Relaxed point defects in NdAsO4 (P21/c)

Each is one defect in a periodic cell, named by the atoms that it adds and removes. Nearby atoms may have rearranged, and its site needn't be the most stable one. Unless it was free, the lattice is the bulk crystal's, which may come from another functional.

O in place of one As atom (As11Nd12O49, charge +1), loosely relaxed in r2SCAN:
72
Lattice="-6.6911 7.1266 0.0119 -1.789 -7.1266 -6.6937 -4.9021 -7.1266 6.7056" pbc="T T T"
O -8.182 -1.183 -6.055
As -7.324 -2.488 -5.381
O -4.147 -7.129 -4.897
Nd -1.837 -6.191 -4.855
As -5.366 -5.982 -4.601
O -6.315 -2.03 -4.105
O -4.634 -4.594 -3.971
O -6.528 -6.441 -3.442
O -6.394 0.773 -3.447
O -8.664 -0.82 -3.22
O -2.166 -5.06 -2.683
O -4.062 -9.561 -2.552
O -8.868 -5.107 -2.55
O -3.99 -2.431 -2.61
As -9.817 -1.119 -2.004
As -3.112 -1.122 -1.966
Nd -6.551 -1.116 -1.862
Nd -6.504 -8.26 -1.835
O -6.568 -10.709 -1.729
O -4.284 -7.04 -1.749
O -4.33 0.01 -1.659
O -6.691 3.621 -1.737
O -6.636 -3.584 -1.579
Nd -4.377 -4.616 -1.483
Nd -4.597 2.413 -1.493
Nd -11.04 -4.656 -1.442
As -7.839 2.419 -1.372
As -7.824 -4.752 -1.271
O -8.758 -8.835 -0.771
O -6.841 1.173 -0.763
O -2.03 -1.48 -0.723
O -8.741 -1.43 -0.741
O -6.995 -6.089 -0.613
O -2.266 -4.314 -0.178
O -8.983 -4.235 -0.131
O -4.452 -2.777 0.133
O -11.199 -2.462 0.112
O -4.356 4.153 0.181
O -8.449 -11.565 0.269
O -6.36 -8.349 0.815
O -4.636 -5.603 0.769
O -11.291 -5.486 0.827
O -6.554 -1.154 0.759
O -4.587 1.432 0.766
O -7.287 -11.1 1.111
O -5.405 -9.396 1.227
As -5.575 -2.416 1.357
Nd -2.311 -2.478 1.48
Nd -8.972 -2.411 1.46
Nd -9.013 -9.541 1.571
O -9.05 -7.117 1.65
O -6.739 3.496 1.635
O -6.722 -3.614 1.729
O -9.064 0.015 1.749
Nd -6.792 -6.03 1.934
Nd -6.811 1.049 1.92
As -10.195 -5.922 2.034
As -3.553 -5.93 2.022
O -11.23 -1.851 2.303
O -4.49 -2.047 2.596
O -9.318 2.492 2.629
O -9.237 -4.665 2.654
O -4.68 -6.287 3.254
O -6.894 -7.788 3.55
O -6.924 -0.841 3.497
O -9.141 -2.378 4.095
O -7.192 -5.013 4.409
As -8.049 -1.206 4.711
Nd -11.421 -1.091 4.763
O -9.137 0.036 5.107
As -5.865 -4.779 5.388
O -4.949 -6.091 5.914

O in place of one As atom (As11Nd12O49, charge +3, atomic moments summing to 1.7 μB), loosely relaxed in r2SCAN:
72
Lattice="-6.6911 7.1266 0.0119 -1.789 -7.1266 -6.6937 -4.9021 -7.1266 6.7056" pbc="T T T"
O -8.266 -1.227 -6.014
As -7.368 -2.521 -5.367
O -4.115 -7.113 -4.921
Nd -8.487 0.856 -4.777
As -5.345 -5.977 -4.642
O -6.374 -2.013 -4.098
O -4.572 -4.582 -4.048
O -6.51 -6.397 -3.471
O -6.371 0.793 -3.457
O -8.636 -0.835 -3.17
O -2.173 -5.058 -2.696
O -4.031 -9.593 -2.553
O -4.041 -2.422 -2.62
O -8.818 -5.157 -2.539
As -9.815 -1.146 -1.981
As -3.126 -1.131 -1.99
Nd -6.532 -8.237 -1.937
Nd -6.538 -1.113 -1.833
O -6.468 -10.757 -1.732
O -4.298 -7.08 -1.73
O -4.319 0.025 -1.676
O -6.7 3.613 -1.735
O -6.608 -3.587 -1.586
Nd -10.93 -4.685 -1.486
Nd -4.377 -4.651 -1.476
Nd -4.605 2.42 -1.498
As -7.846 2.404 -1.376
As -7.774 -4.772 -1.266
O -8.737 -8.752 -0.764
O -6.856 1.155 -0.761
O -2.047 -1.501 -0.75
O -8.765 -1.448 -0.692
O -6.922 -6.101 -0.621
O -2.277 -4.344 -0.179
O -8.923 -4.259 -0.106
O -8.41 -11.25 0.104
O -4.425 -2.8 0.118
O -11.145 -2.469 0.126
O -4.383 4.186 0.189
O -6.541 -1.171 0.747
O -4.563 1.442 0.731
O -6.355 -8.446 0.8
O -4.669 -5.655 0.823
O -11.334 -5.376 0.835
O -7.503 -11.152 1.111
O -5.311 -9.299 1.161
As -5.528 -2.411 1.335
Nd -2.284 -2.491 1.456
Nd -8.799 -2.42 1.525
Nd -9.155 -9.414 1.616
O -9.079 -7.044 1.596
O -6.754 3.45 1.661
O -6.664 -3.598 1.77
O -9.157 -0.061 1.847
Nd -6.835 1.04 1.902
Nd -6.844 -5.966 1.954
As -10.212 -5.845 2.011
As -3.584 -5.942 2.083
O -11.303 -1.965 2.332
O -4.448 -2.005 2.563
O -9.288 2.456 2.627
O -9.223 -4.623 2.652
O -4.714 -6.253 3.347
O -6.913 -7.808 3.507
O -6.963 -0.881 3.454
O -9.144 -2.384 4.123
O -7.18 -4.973 4.358
As -8.061 -1.196 4.72
Nd -11.45 -1.104 4.859
O -9.159 0.033 5.132
As -5.793 -4.831 5.257
O -5.107 -6.138 6.036

O in place of one As atom (As11Nd12O49, charge -1), loosely relaxed in r2SCAN:
72
Lattice="-6.6911 7.1266 0.0119 -1.789 -7.1266 -6.6937 -4.9021 -7.1266 6.7056" pbc="T T T"
O -8.213 -1.066 -5.974
As -7.355 -2.391 -5.365
O -4.181 -7.246 -4.925
Nd -1.915 -6.091 -4.838
As -5.306 -6.006 -4.638
O -4.317 -4.714 -4.128
O -6.28 -2.117 -4.088
O -6.515 0.656 -3.55
O -6.402 -6.315 -3.376
O -8.698 -0.833 -3.226
O -4.114 -9.618 -2.571
O -2.165 -5.106 -2.626
O -4.028 -2.509 -2.584
O -8.845 -5.087 -2.508
As -9.832 -1.199 -2.021
As -3.131 -1.191 -1.99
Nd -6.551 -8.233 -1.867
Nd -6.557 -1.096 -1.872
O -6.666 3.694 -1.798
O -6.709 -10.643 -1.673
O -4.295 -7.134 -1.698
O -4.318 -0.01 -1.714
Nd -11.202 -4.723 -1.579
O -6.642 -3.557 -1.53
Nd -4.429 2.467 -1.454
Nd -4.382 -4.724 -1.389
As -7.771 2.465 -1.398
As -7.856 -4.706 -1.195
O -8.783 -1.571 -0.761
O -6.758 1.228 -0.807
O -8.754 -8.572 -0.725
O -2.09 -1.499 -0.701
O -6.94 -6.016 -0.573
O -8.999 -11.375 -0.174
O -2.218 -4.3 -0.208
O -9.074 -4.255 -0.097
O -4.451 4.313 0.125
O -4.448 -2.958 0.209
O -4.733 -9.911 0.341
O -6.617 -8.525 0.711
O -11.321 -5.698 0.706
O -6.395 -1.102 0.665
O -4.592 1.474 0.803
O -4.555 -5.824 0.876
O -5.787 -9.621 1.264
As -5.615 -2.442 1.342
O -6.731 -10.723 1.385
Nd -8.963 -9.595 1.46
Nd -2.384 -2.625 1.503
Nd -9.163 -2.391 1.523
O -8.786 0.007 1.491
O -6.76 3.569 1.633
O -6.812 -3.595 1.672
O -9.011 -7.077 1.755
Nd -6.835 1.131 1.929
Nd -6.647 -6.096 1.973
As -10.267 -5.958 2.003
As -3.517 -6.343 2.158
O -10.783 -0.927 2.518
O -4.541 -2.074 2.602
O -9.191 2.213 2.607
O -9.564 -4.573 2.684
O -6.881 -7.929 3.517
O -4.621 -5.92 3.529
O -6.845 -0.762 3.496
O -7.166 -5.137 4.128
O -8.873 -2.502 4.082
As -8.003 -1.174 4.668
Nd -11.466 -0.945 4.805
O -9.178 0.01 4.95
As -6.07 -4.71 5.35
O -5.204 -5.997 6.058

O in place of one As atom (As11Nd12O49, charge -3), loosely relaxed in r2SCAN:
72
Lattice="-6.6911 7.1266 0.0119 -1.789 -7.1266 -6.6937 -4.9021 -7.1266 6.7056" pbc="T T T"
O -8.271 -1.081 -5.894
As -7.385 -2.422 -5.358
O -4.238 -7.242 -5.027
Nd -2.01 -6.091 -4.74
As -5.359 -6.041 -4.602
O -6.333 -2.191 -4.06
O -4.372 -4.775 -4.028
O -6.537 0.637 -3.614
O -6.454 -6.458 -3.382
O -8.696 -0.68 -2.986
O -10.416 -2.611 -2.931
O -2.139 -4.932 -2.639
O -4.044 -2.438 -2.607
O -8.759 -5.113 -2.542
As -3.131 -1.156 -1.965
Nd -6.584 -1.094 -1.895
O -4.263 -7.125 -1.815
As -9.875 -1.372 -1.834
Nd -11.085 -4.571 -1.66
O -6.644 3.73 -1.717
O -6.672 -10.708 -1.559
Nd -6.431 -8.309 -1.644
O -6.56 -3.638 -1.553
O -4.288 0.041 -1.65
Nd -4.337 -4.769 -1.388
As -7.752 2.49 -1.373
Nd -4.425 2.511 -1.445
As -7.782 -4.768 -1.214
O -6.727 1.233 -0.854
O -8.771 -8.601 -0.736
O -8.543 -1.669 -0.748
O -2.078 -1.59 -0.726
O -4.285 -9.374 -0.596
O -6.884 -6.081 -0.571
O -9.057 -11.384 -0.17
O -2.202 -4.391 -0.159
O -9.004 -4.386 -0.1
O -4.47 4.385 0.11
O -4.448 -2.996 0.238
O -11.382 -5.493 0.703
O -6.217 -1.028 0.695
O -6.755 -8.547 0.903
O -4.56 -5.836 0.883
O -4.622 1.575 0.861
O -6.957 -10.795 1.438
Nd -9.428 -2.411 1.356
As -5.595 -2.444 1.387
Nd -8.981 -9.599 1.461
Nd -2.369 -2.617 1.466
O -8.832 -0.074 1.468
O -6.763 3.499 1.535
O -6.072 -9.655 1.597
O -6.856 -3.552 1.62
O -9.064 -7.022 1.712
Nd -6.844 1.063 1.921
Nd -6.662 -6.11 1.971
As -10.315 -5.897 1.958
As -3.527 -6.364 2.167
O -10.873 -0.911 2.518
O -9.144 2.135 2.592
O -9.626 -4.529 2.692
O -4.519 -2.194 2.684
O -4.607 -5.899 3.541
O -6.846 -0.8 3.486
O -6.87 -7.797 3.604
O -7.158 -5.034 4.106
O -8.971 -2.45 4.096
As -8.009 -1.169 4.65
Nd -11.435 -0.927 4.828
O -9.145 0.062 4.965
As -6.088 -4.736 5.395
O -5.355 -6.097 6.095

O in place of one As atom (As11Nd12O49, charge -5), loosely relaxed in r2SCAN:
72
Lattice="-6.6911 7.1266 0.0119 -1.789 -7.1266 -6.6937 -4.9021 -7.1266 6.7056" pbc="T T T"
O -8.417 -1.06 -5.81
As -7.376 -2.356 -5.441
O -4.268 -7.179 -5.039
Nd -2.014 -5.986 -4.746
As -5.327 -5.925 -4.62
O -6.178 -2.113 -4.291
O -4.242 -4.726 -4.088
O -6.556 0.681 -3.561
O -6.41 -6.26 -3.365
O -8.718 -0.833 -3.012
O -10.47 -2.683 -2.866
O -8.804 -5.092 -2.502
O -4.049 -2.499 -2.506
O -2.277 -5.285 -2.418
As -3.159 -1.168 -1.944
Nd -6.611 -1.081 -1.947
O -6.808 3.674 -1.916
O -4.281 -7.187 -1.784
As -9.891 -1.424 -1.804
O -6.789 -10.699 -1.741
O -6.615 -3.494 -1.667
O -4.323 0.031 -1.666
Nd -11.199 -4.592 -1.616
Nd -4.481 2.545 -1.511
Nd -6.444 -8.27 -1.432
Nd -4.393 -4.798 -1.321
As -7.817 2.444 -1.349
As -7.784 -4.655 -1.244
O -6.724 1.268 -0.778
O -8.85 -8.534 -0.664
O -8.547 -1.614 -0.7
O -2.087 -1.493 -0.693
O -6.728 -5.855 -0.639
O -10.96 -2.313 -0.522
O -4.865 4.536 -0.26
O -8.96 -4.355 -0.067
O -2.19 -4.276 -0.11
O -4.441 -3.003 0.268
O -11.305 -5.707 0.645
O -6.157 -0.954 0.676
O -6.712 -11.021 0.843
O -6.728 -8.137 0.778
O -4.6 1.686 0.845
O -4.464 -5.871 0.881
Nd -9.368 -2.422 1.41
As -5.562 -2.37 1.402
Nd -2.304 -2.523 1.515
Nd -8.332 -9.543 1.579
O -6.851 -3.444 1.636
O -8.767 -0.091 1.563
O -6.705 3.535 1.618
O -9.008 -6.978 1.85
Nd -6.626 -6.2 1.894
As -10.314 -5.925 1.989
Nd -6.807 1.115 1.959
As -10.185 0.73 2.225
O -6.413 -10.806 2.276
O -10.845 -0.955 2.546
O -9.146 2.128 2.637
O -9.707 -4.492 2.67
O -4.465 -2.081 2.662
O -6.93 -7.967 3.53
O -4.612 -5.949 3.546
O -6.762 -0.729 3.557
O -8.826 -2.483 3.986
O -7.239 -5.163 4.091
As -7.98 -1.164 4.648
Nd -11.447 -0.978 4.862
O -9.181 0.032 4.863
As -6.178 -4.727 5.351
O -5.428 -6.094 6.038
O -7.348 -4.123 6.432

O in place of one As atom (As11Nd12O49, charge +2, atomic moments summing to 0.9 μB), loosely relaxed in r2SCAN:
72
Lattice="-6.6911 7.1266 0.0119 -1.789 -7.1266 -6.6937 -4.9021 -7.1266 6.7056" pbc="T T T"
O -8.222 -1.203 -6.037
As -7.344 -2.501 -5.371
O -4.127 -7.107 -4.903
Nd -1.804 -6.225 -4.822
As -5.359 -5.969 -4.621
O -6.335 -2.009 -4.107
O -4.637 -4.575 -3.992
O -6.531 -6.428 -3.468
O -6.376 0.792 -3.445
O -8.651 -0.837 -3.2
O -2.172 -5.071 -2.686
O -4.042 -9.59 -2.555
O -4.006 -2.432 -2.609
O -8.85 -5.141 -2.541
As -9.82 -1.138 -2.001
As -3.119 -1.125 -1.975
Nd -6.533 -8.245 -1.897
O -4.298 -7.067 -1.75
Nd -6.547 -1.11 -1.847
O -6.514 -10.714 -1.721
O -4.331 0.014 -1.672
O -6.699 3.621 -1.743
O -6.63 -3.583 -1.585
Nd -11.002 -4.691 -1.476
Nd -4.379 -4.632 -1.486
Nd -4.6 2.411 -1.493
As -7.844 2.414 -1.375
As -7.804 -4.761 -1.269
O -8.757 -8.811 -0.771
O -6.854 1.168 -0.756
O -2.041 -1.473 -0.727
O -8.761 -1.438 -0.719
O -6.969 -6.091 -0.606
O -2.276 -4.318 -0.185
O -8.966 -4.237 -0.13
O -4.52 -9.589 0.066
O -4.443 -2.783 0.122
O -8.4 -11.416 0.243
O -4.368 4.164 0.19
O -4.583 1.429 0.748
O -6.353 -8.332 0.791
O -4.655 -5.618 0.783
O -11.291 -5.444 0.83
O -6.559 -1.168 0.753
O -7.313 -11.108 1.163
O -5.395 -9.334 1.151
As -5.55 -2.408 1.345
Nd -2.297 -2.483 1.467
Nd -8.86 -2.425 1.488
Nd -9.071 -9.501 1.598
O -9.049 -7.091 1.637
O -6.745 3.477 1.655
O -6.694 -3.6 1.75
O -9.114 -0.034 1.771
Nd -6.826 1.041 1.906
Nd -6.812 -5.989 1.967
As -10.189 -5.895 2.029
As -3.568 -5.943 2.03
O -11.3 -1.96 2.297
O -9.21 -4.652 2.649
O -4.467 -2.027 2.578
O -9.304 2.463 2.619
O -4.69 -6.309 3.27
O -6.896 -7.799 3.537
O -6.953 -0.868 3.471
O -9.158 -2.381 4.098
O -7.175 -4.985 4.429
As -8.061 -1.212 4.713
Nd -11.441 -1.087 4.826
O -9.151 0.024 5.119
As -5.83 -4.768 5.384
O -4.981 -6.094 5.967

O in place of one As atom (As11Nd12O49, charge -2, atomic moments summing to 0.9 μB), loosely relaxed in r2SCAN:
72
Lattice="-6.6911 7.1266 0.0119 -1.789 -7.1266 -6.6937 -4.9021 -7.1266 6.7056" pbc="T T T"
O -8.324 -1.105 -5.889
As -7.427 -2.437 -5.363
O -4.258 -7.245 -5.049
Nd -2.024 -6.18 -4.696
As -5.35 -6.015 -4.633
O -4.334 -4.769 -4.057
O -6.367 -2.216 -4.069
O -6.531 0.618 -3.615
O -6.44 -6.426 -3.406
O -8.706 -0.736 -3.008
O -10.491 -2.602 -2.919
O -8.757 -5.081 -2.552
O -2.157 -4.985 -2.623
O -4.099 -2.413 -2.621
As -3.139 -1.146 -2.014
Nd -6.562 -1.101 -1.898
Nd -6.439 -8.283 -1.774
O -4.259 -7.151 -1.808
As -9.875 -1.4 -1.818
O -6.657 3.72 -1.756
O -4.27 0.068 -1.674
Nd -11.049 -4.573 -1.63
O -6.631 -10.696 -1.483
O -6.536 -3.648 -1.543
Nd -4.341 -4.802 -1.363
As -7.757 2.481 -1.374
Nd -4.423 2.519 -1.441
As -7.762 -4.78 -1.227
O -6.724 1.235 -0.853
O -8.51 -1.695 -0.772
O -2.083 -1.583 -0.778
O -8.746 -8.607 -0.73
O -6.863 -6.102 -0.602
O -10.917 -2.277 -0.532
O -2.205 -4.381 -0.158
O -8.986 -11.35 -0.106
O -8.96 -4.422 -0.076
O -4.501 4.405 0.103
O -4.447 -2.999 0.245
O -11.405 -5.435 0.743
O -6.22 -1.009 0.686
O -4.622 1.618 0.849
O -6.738 -8.613 0.865
O -4.613 -5.852 0.894
O -6.006 -9.693 1.329
Nd -9.307 -2.408 1.367
As -5.59 -2.417 1.372
O -8.864 -0.044 1.394
Nd -9.116 -9.572 1.483
Nd -2.372 -2.606 1.456
O -6.797 3.484 1.53
O -6.861 -3.508 1.639
O -9.094 -7.054 1.676
O -6.861 -10.645 1.804
Nd -6.879 1.072 1.903
Nd -6.716 -5.969 2.003
As -10.316 -5.9 1.96
As -3.561 -6.387 2.161
O -10.809 -0.961 2.542
O -9.185 2.102 2.625
O -9.546 -4.576 2.693
O -4.534 -2.176 2.682
O -6.899 -7.825 3.509
O -4.691 -5.932 3.514
O -6.859 -0.768 3.496
O -8.929 -2.466 4.103
O -7.146 -5 4.155
As -8.007 -1.165 4.674
Nd -11.453 -0.922 4.819
O -9.153 0.05 5.01
As -6.056 -4.725 5.428
O -5.336 -6.092 6.124

O in place of one As atom (As11Nd12O49, charge -4, atomic moments summing to 0.9 μB), loosely relaxed in r2SCAN:
72
Lattice="-6.6911 7.1266 0.0119 -1.789 -7.1266 -6.6937 -4.9021 -7.1266 6.7056" pbc="T T T"
O -8.413 -1.096 -5.821
As -7.375 -2.392 -5.446
O -4.272 -7.221 -5.021
Nd -2.034 -6.168 -4.698
As -5.313 -5.937 -4.627
O -6.173 -2.118 -4.304
O -4.212 -4.742 -4.115
O -6.557 0.657 -3.578
O -6.395 -6.274 -3.372
O -8.699 -0.808 -3.009
O -10.434 -2.665 -2.879
O -2.255 -5.221 -2.483
O -8.787 -5.106 -2.519
O -4.093 -2.451 -2.527
As -3.16 -1.156 -1.938
Nd -6.575 -1.088 -1.929
O -6.79 3.684 -1.917
O -4.263 -7.179 -1.787
As -9.879 -1.418 -1.798
Nd -11.138 -4.59 -1.65
O -6.608 -3.511 -1.672
O -4.307 0.059 -1.658
O -6.719 -10.705 -1.612
Nd -4.457 2.552 -1.509
Nd -6.441 -8.263 -1.433
As -7.8 2.446 -1.367
Nd -4.386 -4.797 -1.339
As -7.778 -4.669 -1.251
O -6.713 1.263 -0.806
O -8.865 -8.516 -0.686
O -8.529 -1.609 -0.709
O -2.094 -1.523 -0.694
O -6.727 -5.871 -0.638
O -10.95 -2.305 -0.524
O -9.087 -11.229 -0.235
O -4.826 4.528 -0.247
O -8.968 -4.364 -0.086
O -2.192 -4.312 -0.135
O -4.45 -3.018 0.26
O -11.37 -5.632 0.663
O -6.156 -0.976 0.684
O -6.789 -8.179 0.793
O -4.579 1.681 0.837
O -4.478 -5.881 0.883
O -6.764 -10.955 1.025
Nd -9.328 -2.415 1.403
As -5.569 -2.4 1.404
Nd -8.544 -9.423 1.526
Nd -2.335 -2.582 1.506
O -6.865 -3.471 1.617
O -8.769 -0.085 1.566
O -6.704 3.51 1.608
O -9.043 -6.954 1.797
Nd -6.622 -6.209 1.893
Nd -6.791 1.099 1.941
As -10.342 -5.895 1.976
As -10.19 0.731 2.224
O -6.467 -10.729 2.335
O -10.845 -0.956 2.546
O -9.153 2.14 2.617
O -9.726 -4.479 2.674
O -4.483 -2.145 2.681
O -6.932 -7.933 3.545
O -6.751 -0.732 3.544
O -4.609 -5.935 3.559
O -8.822 -2.479 3.973
O -7.205 -5.122 4.091
As -7.985 -1.152 4.618
Nd -11.45 -0.964 4.858
O -9.177 0.043 4.861
As -6.149 -4.726 5.362
O -5.436 -6.092 6.088

Nd in place of one O atom (As12Nd13O47, charge +1), loosely relaxed in r2SCAN:
72
Lattice="-6.6911 7.1266 0.0119 -1.789 -7.1266 -6.6937 -4.9021 -7.1266 6.7056" pbc="T T T"
O -6.22 -2.986 -6.313
O -7.97 -1.072 -6.222
O -4.228 -7.144 -5.235
Nd -4.193 -2.58 -5.154
As -7.461 -2.399 -5.224
Nd -1.93 -6.144 -4.96
As -5.39 -6.053 -4.674
O -4.522 -4.75 -4.032
O -6.306 -2.139 -3.983
O -8.848 -1.641 -4.027
O -6.586 -6.432 -3.507
O -6.582 0.608 -3.495
As -3.207 -7.967 -2.736
O -4.008 -2.43 -2.664
O -2.186 -5.277 -2.623
O -8.95 -4.947 -2.443
As -3.054 -1.154 -2.084
O -4.238 -9.304 -2.006
Nd -6.619 -8.182 -1.88
Nd -6.398 -1.139 -1.809
O -6.686 3.534 -1.821
O -6.716 -10.633 -1.698
O -4.208 0.021 -1.707
O -4.727 -6.801 -1.54
Nd -4.371 -4.564 -1.544
O -6.64 -3.541 -1.507
Nd -11.142 -4.515 -1.377
O -8.698 -0.891 -1.412
As -7.796 2.32 -1.398
Nd -4.458 2.445 -1.282
As -7.951 -4.537 -1.134
O -1.975 -1.553 -0.846
O -6.772 1.135 -0.718
O -8.766 -8.565 -0.61
O -7.321 -5.945 -0.438
O -2.264 -4.389 -0.219
O -8.934 -11.493 -0.089
O -9.05 -3.744 -0.059
O -4.477 -2.674 0.014
Nd -3.755 -7.905 0.082
O -6.149 -8.357 0.576
O -4.511 -5.671 0.837
O -11.224 -5.561 0.831
O -6.685 -1.27 0.843
O -4.698 1.353 0.775
As -5.514 -9.993 1.037
Nd -2.237 -2.484 1.285
As -5.51 -2.424 1.326
O -6.78 3.4 1.348
O -6.488 -3.755 1.749
O -6.825 -10.754 1.833
O -9.082 -7.229 1.831
Nd -6.812 -6.187 1.905
O -9.066 0.121 1.852
Nd -6.796 1.129 1.93
As -10.261 -6.054 2.128
Nd -8.575 -2.673 2.145
O -10.935 -2.2 2.148
As -3.537 -5.787 2.231
O -4.413 -1.993 2.527
O -9.33 -4.788 2.789
O -9.375 2.676 2.766
O -4.683 -6.332 3.326
O -6.795 -7.951 3.433
O -7.078 -0.958 3.501
O -7.138 -5.081 4.122
O -9.118 -2.385 4.425
Nd -11.385 -1.154 4.81
As -8.082 -1.08 4.884
O -9.196 0.17 5.023
As -6.051 -4.725 5.362
O -5.052 -5.969 5.964

Nd in place of one O atom (As12Nd13O47, charge +3), loosely relaxed in r2SCAN:
72
Lattice="-6.6911 7.1266 0.0119 -1.789 -7.1266 -6.6937 -4.9021 -7.1266 6.7056" pbc="T T T"
O -8.331 -1.232 -5.979
As -7.327 -2.454 -5.314
O -4.127 -7.139 -4.88
Nd -1.901 -6.138 -4.799
As -5.362 -6.002 -4.63
O -6.272 -1.973 -4.093
O -4.58 -4.627 -4.034
O -6.545 -6.439 -3.479
O -6.488 0.762 -3.388
O -8.723 -1.047 -3.213
O -3.912 -2.445 -2.747
O -2.198 -5.313 -2.529
O -8.832 -5.331 -2.383
O -4.329 -9.52 -2.117
Nd -6.726 -8.374 -2.074
As -3.072 -1.103 -2.143
As -9.898 -1.141 -2.031
O -6.648 -10.78 -1.769
O -4.343 -6.975 -1.827
Nd -6.476 -1.088 -1.836
O -4.295 0.025 -1.844
O -6.665 3.563 -1.793
Nd -4.331 -4.456 -1.606
O -6.674 -3.558 -1.634
As -7.79 2.371 -1.359
Nd -4.428 2.439 -1.391
Nd -11.011 -4.733 -1.33
As -7.752 -4.788 -1.197
O -2.026 -1.389 -0.852
O -8.811 -8.617 -0.815
O -6.835 1.138 -0.676
O -6.786 -6.041 -0.52
O -9.116 -1.24 -0.514
O -2.21 -4.212 -0.202
O -4.485 -2.559 -0.133
O -8.877 -11.511 -0.043
O -8.888 -4.212 -0.04
O -4.42 4.241 0.185
O -6.414 -8.706 0.379
Nd -4.495 -7.479 0.464
O -6.607 -1.165 0.724
O -11.277 -5.735 0.834
O -4.606 1.356 0.751
As -5.538 -10.202 0.917
O -4.475 -5.198 0.87
As -5.496 -2.375 1.205
Nd -2.155 -2.36 1.292
Nd -8.932 -9.653 1.462
O -6.572 -3.598 1.688
Nd -8.671 -2.46 1.708
O -6.699 3.484 1.742
O -9.059 -7.212 1.759
O -9.159 0.268 1.761
O -6.783 -10.863 1.888
Nd -6.776 1.085 1.901
Nd -7.06 -5.883 2.049
O -11.043 -2.188 1.961
As -10.236 -6.048 2.119
As -3.497 -5.566 2.236
O -4.381 -2.033 2.419
O -9.243 -4.756 2.655
O -9.235 2.764 2.869
O -4.732 -6.35 3.106
O -7.118 -0.98 3.315
O -6.808 -7.848 3.381
O -7.153 -5.09 4.211
O -9.164 -2.44 4.15
As -8.145 -1.175 4.678
Nd -11.446 -1.132 4.771
O -9.278 0.047 4.948
As -6.005 -4.795 5.418
O -5.044 -6.08 5.975

Nd in place of one O atom (As12Nd13O47, charge +5), loosely relaxed in r2SCAN:
72
Lattice="-6.6911 7.1266 0.0119 -1.789 -7.1266 -6.6937 -4.9021 -7.1266 6.7056" pbc="T T T"
O -6.15 -2.548 -6.425
O -8.099 -0.951 -5.923
As -7.384 -2.362 -5.21
O -4.28 -7.166 -4.94
Nd -2.241 -5.962 -4.674
As -5.428 -5.963 -4.623
O -6.509 0.944 -4.087
O -4.44 -4.693 -4.035
O -6.281 -1.939 -3.999
O -6.576 -6.302 -3.448
O -8.637 -0.683 -3.144
O -4.124 -9.451 -2.788
O -8.91 -5.13 -2.61
O -2.203 -4.999 -2.572
O -4.156 -2.41 -2.531
As -9.871 -1.105 -2.057
As -3.144 -1.146 -2.107
O -4.483 0.182 -2.128
Nd -6.552 -8.176 -1.906
Nd -11.121 -4.412 -1.851
O -6.719 -10.601 -1.781
O -4.336 -7.06 -1.727
Nd -6.732 -1.256 -1.689
O -6.578 3.606 -1.594
O -6.831 -3.6 -1.459
Nd -4.435 -4.65 -1.424
As -7.933 -4.874 -1.257
As -7.79 2.435 -1.323
Nd -4.168 2.736 -1.228
O -8.926 -1.686 -0.785
O -2.165 -1.18 -0.762
O -6.931 1.063 -0.803
O -9.024 -8.304 -0.703
O -6.912 -6.097 -0.676
O -6.392 -12.938 -0.535
O -2.236 -4.236 -0.165
O -9.193 -4.722 -0.073
O -8.719 -11.448 0.02
O -11.179 -3.068 0.129
O -4.559 -2.795 0.105
Nd -10.853 -7.051 0.376
O -6.562 -8.38 0.645
O -4.588 -5.722 0.714
O -6.653 -1.204 0.747
O -4.628 1.55 0.753
As -5.578 -9.617 1.268
Nd -9.039 -2.599 1.415
As -5.668 -2.456 1.356
Nd -2.451 -2.459 1.393
Nd -8.808 -9.682 1.638
O -6.794 -3.682 1.709
O -9.041 -0.127 1.724
O -6.783 3.614 1.667
O -6.688 -10.776 1.779
Nd -6.673 -6.079 1.84
Nd -6.866 1.093 1.817
O -8.998 -7.172 1.851
As -3.508 -6.055 1.963
O -11.178 -2.018 2.483
O -9.287 2.421 2.476
O -4.562 -2.05 2.554
As -9.781 -6.2 3.001
O -9.102 -4.697 3.023
O -4.656 -6.351 3.197
O -6.959 -8.074 3.328
O -6.818 -0.814 3.382
O -9.016 -2.384 4.066
O -6.933 -5.455 4.406
As -8.032 -1.086 4.478
Nd -11.521 -1.158 4.632
O -9.24 0.129 4.769
As -5.827 -4.778 5.482
